Relaxed structures: CaCuAl4Ge2

In CaCuAl4Ge2, every Cu atom was replaced by Ag, Cd, Pt or Hg. Each began in the structure of CaCuAl4Ge2, and the atoms and the lattice relaxed within its symmetry.

CaCuAl4Ge2 (R-3m), relaxed in BEEF-vdW (VASP):
{"group": "R-3m", "cell": {"a": 4.148, "c": 31.948}, "sites": [["Al", "6c", 0, 0, 0.1919], ["Al", "6c", 0, 0, 0.4214], ["Ca", "3a", 0, 0, 0], ["Cu", "3b", 0, 0, 0.5], ["Ge", "6c", 0, 0, 0.2742]]}

CaAgAl4Ge2 (R-3m), relaxed in PBEsol (VASP):
{"group": "R-3m", "cell": {"a": 4.174, "c": 31.972}, "sites": [["Ag", "3b", 0, 0, 0.5], ["Al", "6c", 0, 0, 0.1952], ["Al", "6c", 0, 0, 0.4176], ["Ca", "3a", 0, 0, 0], ["Ge", "6c", 0, 0, 0.2765]]}

CaAgAl4Ge2 (R-3m), relaxed in BEEF-vdW (VASP):
{"group": "R-3m", "cell": {"a": 4.222, "c": 32.726}, "sites": [["Ag", "3b", 0, 0, 0.5], ["Al", "6c", 0, 0, 0.196], ["Al", "6c", 0, 0, 0.4182], ["Ca", "3a", 0, 0, 0], ["Ge", "6c", 0, 0, 0.276]]}

CaCdAl4Ge2 (R-3m), relaxed in PBEsol (VASP):
{"group": "R-3m", "cell": {"a": 4.271, "c": 31.823}, "sites": [["Al", "6c", 0, 0, 0.1964], ["Al", "6c", 0, 0, 0.4138], ["Ca", "3a", 0, 0, 0], ["Cd", "3b", 0, 0, 0.5], ["Ge", "6c", 0, 0, 0.2777]]}

CaCdAl4Ge2 (R-3m), relaxed in BEEF-vdW (VASP):
{"group": "R-3m", "cell": {"a": 4.323, "c": 32.776}, "sites": [["Al", "6c", 0, 0, 0.1972], ["Al", "6c", 0, 0, 0.4149], ["Ca", "3a", 0, 0, 0], ["Cd", "3b", 0, 0, 0.5], ["Ge", "6c", 0, 0, 0.277]]}

CaPtAl4Ge2 (R-3m), relaxed in PBEsol (VASP):
{"group": "R-3m", "cell": {"a": 4.136, "c": 31.768}, "sites": [["Al", "6c", 0, 0, 0.1939], ["Al", "6c", 0, 0, 0.4196], ["Ca", "3a", 0, 0, 0], ["Ge", "6c", 0, 0, 0.2758], ["Pt", "3b", 0, 0, 0.5]]}

CaPtAl4Ge2 (R-3m), relaxed in BEEF-vdW (VASP):
{"group": "R-3m", "cell": {"a": 4.175, "c": 32.422}, "sites": [["Al", "6c", 0, 0, 0.1944], ["Al", "6c", 0, 0, 0.4203], ["Ca", "3a", 0, 0, 0], ["Ge", "6c", 0, 0, 0.275], ["Pt", "3b", 0, 0, 0.5]]}

CaHgAl4Ge2 (R-3m), relaxed in PBEsol (VASP):
{"group": "R-3m", "cell": {"a": 4.26, "c": 31.65}, "sites": [["Al", "6c", 0, 0, 0.196], ["Al", "6c", 0, 0, 0.4138], ["Ca", "3a", 0, 0, 0], ["Ge", "6c", 0, 0, 0.2773], ["Hg", "3b", 0, 0, 0.5]]}

CaHgAl4Ge2 (R-3m), relaxed in BEEF-vdW (VASP):
{"group": "R-3m", "cell": {"a": 4.32, "c": 32.436}, "sites": [["Al", "6c", 0, 0, 0.1964], ["Al", "6c", 0, 0, 0.4146], ["Ca", "3a", 0, 0, 0], ["Ge", "6c", 0, 0, 0.2766], ["Hg", "3b", 0, 0, 0.5]]}

CaCdAl4Ge2 (R-3m), held on the lattice of CaCuAl4Ge2, relaxed in r2SCAN (VASP):
{"group": "R-3m", "cell": {"a": 4.108, "c": 31.594}, "sites": [["Al", "6c", 0, 0, 0.1974], ["Al", "6c", 0, 0, 0.4147], ["Ca", "3a", 0, 0, 0], ["Cd", "3b", 0, 0, 0.5], ["Ge", "6c", 0, 0, 0.2775]]}

CaCdAl4Ge2 (R-3m), held on the lattice of CaCuAl4Ge2, relaxed in PBEsol (VASP):
{"group": "R-3m", "cell": {"a": 4.101, "c": 31.366}, "sites": [["Al", "6c", 0, 0, 0.1981], ["Al", "6c", 0, 0, 0.4138], ["Ca", "3a", 0, 0, 0], ["Cd", "3b", 0, 0, 0.5], ["Ge", "6c", 0, 0, 0.279]]}

CaCdAl4Ge2 (R-3m), held on the lattice of CaCuAl4Ge2, relaxed in BEEF-vdW (VASP):
{"group": "R-3m", "cell": {"a": 4.149, "c": 31.946}, "sites": [["Al", "6c", 0, 0, 0.1987], ["Al", "6c", 0, 0, 0.4143], ["Ca", "3a", 0, 0, 0], ["Cd", "3b", 0, 0, 0.5], ["Ge", "6c", 0, 0, 0.2788]]}
